Relaxed surfaces of C3W2Ti3B4 (P-6m2)

Miller indices refer to the conventional cell with roughly a = 3.0 Å, c = 14.4 Å. A slab's termination, or an adsorbate's site, needn't be the most stable one. Unless it was free, the lattice is the bulk crystal's, which may come from another functional.

A (10-12) slab (20 B, 15 C, 15 Ti and 10 W atoms), relaxed in r2SCAN with the first 24 atoms held:
60
Lattice="3.0362 0 0 0 15.1468 0 0 0 28.3887" pbc="T T F"
B 0 7.535 12.029
Ti 1.518 5.748 12.302
C 0 13.321 12.302
C 1.518 0.94 12.391
B 0 3.927 12.562
W 1.518 11.695 12.634
C 0 10.25 13.034
B 1.518 3.656 13.397
Ti 1.518 8.844 13.448
Ti 0 1.738 13.621
W 1.518 14.339 13.613
B 0 6.96 13.685
B 1.518 6.622 14.495
Ti 0 4.835 14.768
C 1.518 12.408 14.768
C 0 0.028 14.857
B 1.518 3.014 15.028
W 0 10.782 15.1
C 1.518 9.338 15.5
B 0 2.743 15.863
Ti 0 7.931 15.914
Ti 1.518 0.825 16.087
W 0 13.426 16.079
B 1.518 6.047 16.151
C 0 14.96 7.686
W 1.518 13.436 7.938
C 0 11.952 7.974
Ti 1.518 10.61 8.546
W 1.518 0.829 8.842
B 0 8.809 8.852
B 1.518 8.366 9.401
C 0 1.914 9.829
Ti 0 6.654 9.878
C 1.518 14.177 9.894
B 1.518 4.986 10.161
W 0 12.547 10.22
C 1.518 11.095 10.566
B 0 4.57 10.846
Ti 0 9.72 10.99
Ti 1.518 2.66 11.086
W 0 0.081 11.202
B 1.518 7.852 11.209
B 0 5.747 16.985
Ti 1.518 3.933 17.196
C 0 11.473 17.288
C 1.518 14.246 17.326
B 0 2.118 17.496
W 1.518 9.83 17.499
C 0 8.497 18.121
B 1.518 1.872 18.344
Ti 1.518 7.023 18.289
W 1.518 12.578 18.486
Ti 0 15.123 18.506
B 0 5.179 18.725
B 1.518 4.757 19.375
Ti 0 3.048 19.636
C 0 13.236 19.826
B 1.518 1.237 20.053
B 0 0.827 20.694
Ti 1.518 14.243 20.828

A (10-13) slab (20 B, 15 C, 15 Ti and 10 W atoms), relaxed in r2SCAN with the first 23 atoms held:
60
Lattice="3.0362 0 0 1.5181 16.2479 0 0 0 26.742" pbc="T T F"
Ti 1.518 2.046 11.514
B 3.036 3.976 11.583
W 3.036 12.037 12.049
C 1.518 13.695 11.967
C 1.518 10.549 12.225
B 1.518 7.197 12.369
Ti 3.036 9.096 12.421
C 1.518 0.168 12.476
B 3.036 3.093 13.098
Ti 1.518 4.933 13.117
B 3.036 6.74 13.118
W 3.036 14.502 13.418
Ti 3.036 0.769 13.813
B 1.518 2.699 13.882
W 1.518 10.76 14.348
C 3.036 12.418 14.266
C 3.036 9.272 14.524
B 3.036 5.921 14.668
Ti 1.518 7.819 14.72
C 1.518 15.139 14.775
B 1.518 1.817 15.397
Ti 3.036 3.656 15.416
B 1.518 5.464 15.417
C 1.518 13.018 7.486
C 1.518 16.046 7.636
W 3.036 14.493 7.675
B 1.518 9.757 7.868
Ti 3.036 11.606 7.851
B 3.036 9.233 8.333
B 3.036 5.756 8.607
Ti 1.518 7.465 8.571
W 1.518 0.717 8.83
B 1.518 5.195 9.146
Ti 3.036 3.387 9.293
C 3.036 14.941 9.69
W 1.518 13.272 9.806
C 3.036 11.772 9.916
B 3.036 8.449 10.053
Ti 1.518 10.345 10.125
C 3.036 1.47 10.153
B 1.518 4.346 10.784
Ti 3.036 6.203 10.849
B 1.518 8.004 10.807
W 1.518 15.8 11.136
W 1.518 13.219 15.697
Ti 3.036 15.753 16.071
B 3.036 1.438 16.217
W 3.036 9.453 16.55
C 1.518 11.098 16.556
Ti 3.036 6.555 16.928
C 1.518 8.03 16.978
B 1.518 4.665 17.082
C 3.036 13.88 17.094
Ti 1.518 2.412 17.663
B 3.036 4.152 17.664
B 3.036 0.571 17.842
W 3.036 12.068 18.018
B 1.518 0.095 18.413
Ti 1.518 14.525 18.416
C 1.518 12.579 19.164

A (10-10) slab (16 B, 12 C, 12 Ti and 8 W atoms), relaxed in r2SCAN with the first 24 atoms held:
48
Lattice="3.0362 0 0 0 14.2046 0 0 0 27.8871" pbc="T T F"
C 1.518 2.625 11.752
B 1.518 5.521 11.752
B 1.518 8.683 11.752
C 1.518 11.579 11.752
C 0 0 12.629
Ti 0 3.8 12.629
Ti 0 7.102 12.629
Ti 0 10.404 12.629
W 1.518 1.41 13.505
B 1.518 5.485 13.505
B 1.518 8.719 13.505
W 1.518 12.795 13.505
C 0 2.625 14.382
B 0 5.521 14.382
B 0 8.683 14.382
C 0 11.579 14.382
C 1.518 0 15.258
Ti 1.518 3.8 15.258
Ti 1.518 7.102 15.258
Ti 1.518 10.404 15.258
W 0 1.41 16.135
B 0 5.485 16.135
B 0 8.719 16.135
W 0 12.795 16.135
C 0 0 7.743
W 1.518 1.358 8.485
W 1.518 12.846 8.485
C 0 2.752 9.022
C 0 11.452 9.022
Ti 1.518 3.816 10.039
Ti 1.518 10.389 10.039
C 1.518 0 10.068
W 0 1.417 10.915
W 0 12.787 10.915
B 0 5.377 10.983
B 0 8.828 10.983
B 1.518 5.475 17.008
B 1.518 8.729 17.008
C 1.518 2.486 17.142
C 1.518 11.719 17.142
Ti 0 3.823 17.803
Ti 0 7.102 17.798
Ti 0 10.382 17.803
B 1.518 5.432 18.804
B 1.518 8.772 18.804
B 0 5.609 19.576
B 0 8.595 19.576
Ti 1.518 7.102 20.335

A (10-14) slab (20 B, 15 C, 15 Ti and 10 W atoms), relaxed in r2SCAN with the first 23 atoms held:
60
Lattice="3.0362 0 0 0 17.6746 0 0 0 25.1827" pbc="T T F"
C 1.518 14.047 10.788
W 1.518 12.027 11.473
B 1.518 3.356 11.596
B 0 16.867 11.785
Ti 0 5.232 11.895
C 1.518 6.698 11.89
W 0 8.196 11.908
Ti 1.518 1.014 12.043
C 1.518 9.851 12.043
Ti 0 14.47 12.191
B 0 2.806 12.279
B 1.518 16.375 12.511
C 0 12.483 12.901
W 0 10.463 13.586
B 0 1.792 13.71
B 1.518 15.303 13.898
Ti 1.518 3.668 14.008
C 0 5.133 14.003
W 1.518 6.632 14.022
C 0 8.286 14.156
Ti 0 17.124 14.156
Ti 1.518 12.905 14.304
B 1.518 1.241 14.393
B 1.518 6.507 7.467
C 1.518 9.825 7.574
B 0 2.414 7.656
Ti 0 8.369 7.71
Ti 1.518 4.128 7.858
B 0 5.921 7.862
W 0 11.327 7.93
C 1.518 12.799 8.035
B 1.518 1.779 8.111
Ti 0 17.654 8.163
C 0 15.643 8.605
W 0 13.803 9.232
B 0 4.906 9.457
B 1.518 0.768 9.682
Ti 1.518 6.764 9.779
C 0 8.198 9.766
W 1.518 9.71 9.853
Ti 0 2.58 9.952
C 0 11.312 9.958
B 1.518 4.36 10.147
Ti 1.518 16.113 10.103
B 0 0.273 10.4
B 0 14.82 14.665
C 1.518 10.929 15.041
W 1.518 8.89 15.698
B 1.518 0.229 15.938
Ti 0 2.102 16.03
W 0 5.012 16.038
B 0 13.737 16.177
Ti 1.518 15.59 16.225
C 1.518 3.579 16.257
C 1.518 6.689 16.402
Ti 0 11.361 16.426
B 0 17.314 16.45
B 1.518 13.186 16.677
C 0 9.42 17.188
W 0 7.537 17.563

A (10-11) slab (16 B, 12 C, 12 Ti and 8 W atoms), relaxed in r2SCAN with the first 21 atoms held:
48
Lattice="3.0362 0 0 1.5181 14.4459 0 0 0 26.3747" pbc="T T F"
W 3.036 0.748 11.074
Ti 1.518 6.505 11.248
C 3.036 11.067 11.201
B 3.036 4.756 11.816
Ti 1.518 9.752 11.849
C 1.518 1.784 12.157
B 3.036 7.936 12.404
C 1.518 13.489 12.541
B 1.518 4.631 12.684
W 3.036 11.943 13.146
Ti 3.036 2.78 13.233
B 1.518 7.741 13.26
W 1.518 0.27 13.659
Ti 3.036 6.026 13.834
C 1.518 10.588 13.787
B 1.518 4.277 14.401
Ti 3.036 9.273 14.435
C 3.036 1.305 14.743
B 1.518 7.457 14.99
C 3.036 13.01 15.126
B 3.036 4.153 15.27
C 1.518 14.312 7.68
W 3.036 12.852 8.197
C 1.518 11.4 8.483
W 1.518 1.065 8.633
Ti 3.036 10.192 9.297
C 3.036 2.288 9.458
B 1.518 5.227 9.481
B 1.518 8.479 9.909
B 3.036 5.121 9.992
C 3.036 13.939 9.992
Ti 1.518 3.211 10.564
B 3.036 8.186 10.582
W 1.518 12.398 10.578
W 1.518 11.429 15.662
Ti 1.518 2.378 15.818
B 3.036 7.314 15.856
W 1.518 14.297 16.151
Ti 1.518 5.548 16.386
C 3.036 10.222 16.501
Ti 1.518 8.798 16.928
B 3.036 3.802 16.997
C 1.518 0.704 17.385
B 3.036 7.064 17.649
B 1.518 3.663 17.882
Ti 3.036 1.841 18.213
B 1.518 6.76 18.374
Ti 3.036 5.164 18.847

A (20-23) slab (36 B, 27 C, 27 Ti and 18 W atoms), relaxed in r2SCAN with the first 49 atoms held:
108
Lattice="3.0362 0 0 1.5181 29.484 0 0 0 28.4246" pbc="T T F"
W 1.518 12.094 11.638
Ti 1.518 6.14 11.804
B 1.518 19.241 11.803
B 3.036 22.557 11.814
B 3.036 4.347 12.216
C 3.036 10.688 12.157
Ti 3.036 17.349 12.187
C 1.518 1.357 12.295
W 1.518 14.811 12.392
C 1.518 28.077 12.437
B 1.518 22.288 12.649
Ti 1.518 9.322 12.687
W 3.036 26.484 12.904
B 1.518 4.148 13.07
B 3.036 7.463 13.081
Ti 3.036 20.53 13.071
C 1.518 25.079 13.424
Ti 3.036 2.255 13.454
B 1.518 18.738 13.482
C 3.036 15.747 13.562
C 1.518 12.983 13.704
W 3.036 29.201 13.659
B 1.518 7.194 13.916
Ti 3.036 23.712 13.954
W 3.036 11.39 14.171
Ti 3.036 5.436 14.337
B 3.036 18.538 14.337
B 1.518 21.854 14.348
B 1.518 3.644 14.749
C 1.518 9.985 14.691
Ti 1.518 16.645 14.721
C 3.036 0.654 14.829
W 3.036 14.107 14.926
C 3.036 27.374 14.971
Ti 3.036 8.618 15.221
B 3.036 21.585 15.183
W 1.518 25.781 15.438
B 3.036 3.444 15.603
B 1.518 6.76 15.614
Ti 1.518 19.827 15.604
Ti 1.518 1.551 15.987
B 3.036 18.034 16.016
C 3.036 24.375 15.957
C 1.518 15.044 16.095
C 3.036 12.28 16.237
W 1.518 28.498 16.192
B 3.036 6.491 16.449
Ti 1.518 23.008 16.488
W 1.518 10.687 16.705
C 1.518 29.29 7.692
W 3.036 27.794 8.08
C 1.518 26.32 8.236
W 1.518 0.912 8.745
Ti 3.036 25.036 8.923
C 1.518 14.286 8.952
W 3.036 12.774 9.318
B 1.518 23.274 9.381
C 1.518 11.296 9.472
C 3.036 2.052 9.671
B 1.518 5.005 9.935
W 3.036 15.393 10.031
B 3.036 22.881 9.968
C 3.036 28.714 9.967
Ti 3.036 10.01 10.178
B 3.036 4.865 10.434
W 1.518 27.115 10.42
B 1.518 8.24 10.644
Ti 1.518 21.211 10.598
Ti 1.518 2.897 10.844
C 1.518 16.545 10.947
C 3.036 25.704 10.894
B 3.036 19.589 11.036
W 3.036 0.376 11.194
C 3.036 13.671 11.206
B 3.036 7.882 11.284
Ti 1.518 24.373 11.435
Ti 1.518 4.733 16.83
B 1.518 17.836 16.85
B 3.036 21.183 16.892
B 3.036 2.957 17.285
Ti 3.036 16.019 17.256
C 3.036 9.375 17.385
W 1.518 13.472 17.383
C 3.036 29.421 17.365
C 1.518 26.656 17.558
Ti 1.518 7.906 17.659
B 1.518 20.938 17.734
W 3.036 25.042 17.904
Ti 3.036 19.132 18.1
B 1.518 2.783 18.15
B 3.036 6.105 18.245
Ti 3.036 0.908 18.469
B 1.518 17.336 18.549
C 1.518 23.768 18.638
C 3.036 14.219 18.68
W 3.036 27.857 18.661
B 1.518 5.747 18.928
Ti 3.036 22.319 18.937
Ti 3.036 4.062 19.338
B 3.036 17.122 19.418
B 1.518 20.527 19.495
Ti 1.518 15.283 19.6
B 1.518 2.293 19.906
C 1.518 28.622 19.943
B 3.036 20.158 20.189
Ti 1.518 18.528 20.515
B 3.036 1.94 20.58
Ti 1.518 0.225 20.856
